Relaxed structures: La2AlSi

Films of La2AlSi with (010) faces were cut to different thicknesses. Each has the bulk's composition, and bare surfaces. Indices refer to the conventional cell of the ordered crystal (Pmc21). The in-plane lattice was held at the bulk's, and all atoms relaxed.

La2AlSi (Pmc21), relaxed in r2SCAN+rVV10+SOC:
{"group": "Pmc2_1", "cell": {"a": 4.147, "b": 6.124, "c": 8.593}, "sites": [["Al", "2a", 0, 0.368, 0.849], ["La", "2a", 0, 0.1299, 0.5006], ["La", "2b", 0.5, 0.3532, 0.1407], ["Si", "2b", 0.5, 0.1353, 0.7856]]}

The (010) surface of La2AlSi (Pmc21), 6.1 Å film, relaxed in r2SCAN:
8
Lattice="8.6269 0 0 0 4.1621 0 0 0 17.5165" pbc="T T F"
La 3.377 2.081 6.579
Al 5.539 0 6.902
La 8.568 0 7.688
Si 6.017 2.081 8.359
Si 1.703 2.081 9.157
La 4.255 0 9.829
Al 1.225 0 10.614
La 7.69 2.081 10.938

The (010) surface of La2AlSi (Pmc21), 6.1 Å film, relaxed in PBEsol:
8
Lattice="8.4657 0 0 0 4.0995 0 0 0 17.5165" pbc="T T F"
La 3.257 2.05 6.627
Al 5.455 0 6.815
La 8.433 0 7.74
Si 5.917 2.05 8.315
Si 1.684 2.05 9.202
La 4.2 0 9.776
Al 1.222 0 10.702
La 7.489 2.05 10.889

The (010) surface of La2AlSi (Pmc21), 6.1 Å film, relaxed in r2SCAN+rVV10+SOC:
8
Lattice="8.5936 0 0 0 4.1466 0 0 0 17.5165" pbc="T T F"
La 3.35 2.073 6.579
Al 5.519 0 6.891
La 8.542 0 7.693
Si 5.999 2.073 8.35
Si 1.702 2.073 9.166
La 4.245 0 9.824
Al 1.222 0 10.626
La 7.647 2.073 10.937

The (010) surface of La2AlSi (Pmc21), 12.1 Å film, relaxed in r2SCAN:
16
Lattice="8.6269 0 0 0 4.1621 0 0 0 23.59" pbc="T T F"
La 3.33 2.081 6.497
Al 5.552 0 6.681
La 8.614 0 7.837
Si 6.113 2.081 8.063
Si 1.807 2.081 9.372
La 4.308 0 9.649
Al 1.258 0 10.819
La 7.392 2.081 10.94
La 3.079 2.081 12.65
Al 5.572 0 12.771
La 8.622 0 13.941
Si 6.12 2.081 14.218
Si 1.799 2.081 15.527
La 4.3 0 15.753
Al 1.239 0 16.909
La 7.643 2.081 17.093

The (010) surface of La2AlSi (Pmc21), 12.1 Å film, relaxed in PBEsol:
16
Lattice="8.4657 0 0 0 4.0995 0 0 0 23.59" pbc="T T F"
La 3.19 2.05 6.623
Al 5.449 0 6.668
La 8.458 0 7.894
Si 6.009 2.05 8.09
Si 1.788 2.05 9.411
La 4.254 0 9.653
Al 1.248 0 10.868
La 7.261 2.05 10.935
Al 5.481 0 12.721
La 3.028 2.05 12.655
La 0.021 0 13.937
Si 6.021 2.05 14.179
Si 1.776 2.05 15.5
La 4.225 0 15.696
Al 1.217 0 16.922
La 7.423 2.05 16.967

The (010) surface of La2AlSi (Pmc21), 12.1 Å film, relaxed in r2SCAN+rVV10+SOC:
16
Lattice="8.5936 0 0 0 4.1466 0 0 0 23.59" pbc="T T F"
La 3.294 2.073 6.515
Al 5.529 0 6.682
La 8.584 0 7.845
Si 6.092 2.073 8.069
Si 1.806 2.073 9.381
La 4.3 0 9.656
Al 1.256 0 10.828
La 7.365 2.073 10.942
La 3.069 2.073 12.648
Al 5.553 0 12.762
La 0.003 0 13.934
Si 6.103 2.073 14.209
Si 1.795 2.073 15.521
La 4.287 0 15.745
Al 1.232 0 16.908
La 7.591 2.073 17.075

The (010) surface of La2AlSi (Pmc21), 18.2 Å film, relaxed in r2SCAN:
24
Lattice="8.6269 0 0 0 4.1621 0 0 0 29.6635" pbc="T T F"
La 3.337 2.081 6.461
Al 5.574 0 6.605
La 8.623 0 7.811
Si 6.106 2.081 8.003
Si 1.804 2.081 9.358
La 4.302 0 9.576
Al 1.258 0 10.829
La 7.407 2.081 10.863
Al 5.606 0 12.648
La 3.08 2.081 12.592
La 8.621 0 13.999
Si 6.157 2.081 14.059
Si 1.844 2.081 15.605
La 4.307 0 15.665
Al 1.293 0 17.015
La 7.393 2.081 17.071
Al 5.572 0 18.835
La 3.093 2.081 18.801
La 8.615 0 20.088
Si 6.117 2.081 20.305
Si 1.793 2.081 21.66
La 4.31 0 21.852
Al 1.261 0 23.058
La 7.65 2.081 23.203

The (010) surface of La2AlSi (Pmc21), 18.2 Å film, relaxed in PBEsol:
24
Lattice="8.4657 0 0 0 4.0995 0 0 0 29.6635" pbc="T T F"
Al 5.462 0 6.631
La 3.188 2.05 6.634
La 8.459 0 7.907
Si 5.999 2.05 8.065
Si 1.783 2.05 9.435
La 4.249 0 9.624
Al 1.246 0 10.911
La 7.276 2.05 10.897
Al 5.511 0 12.641
La 3.022 2.05 12.643
La 0.003 0 14.029
Si 6.055 2.05 14.059
La 4.236 0 15.635
Si 1.822 2.05 15.604
Al 1.278 0 17.023
La 7.255 2.05 17.021
Al 5.479 0 18.752
La 3.043 2.05 18.767
La 0.016 0 20.04
Si 6.016 2.05 20.229
Si 1.766 2.05 21.598
La 4.226 0 21.757
Al 1.229 0 23.032
La 7.421 2.05 23.029

The (010) surface of La2AlSi (Pmc21), 18.2 Å film, relaxed in r2SCAN+rVV10+SOC:
24
Lattice="8.5936 0 0 0 4.1466 0 0 0 29.6635" pbc="T T F"
La 3.299 2.073 6.491
Al 5.549 0 6.617
La 8.591 0 7.832
Si 6.084 2.073 8.02
Si 1.802 2.073 9.379
La 4.292 0 9.594
Al 1.255 0 10.849
La 7.379 2.073 10.875
La 3.068 2.073 12.604
Al 5.586 0 12.65
La 8.592 0 14
Si 6.137 2.073 14.061
Si 1.841 2.073 15.602
La 4.295 0 15.663
Al 1.289 0 17.013
La 7.365 2.073 17.059
Al 5.552 0 18.815
La 3.083 2.073 18.789
La 8.589 0 20.07
Si 6.099 2.073 20.285
Si 1.787 2.073 21.644
La 4.295 0 21.832
Al 1.252 0 23.047
La 7.596 2.073 23.173
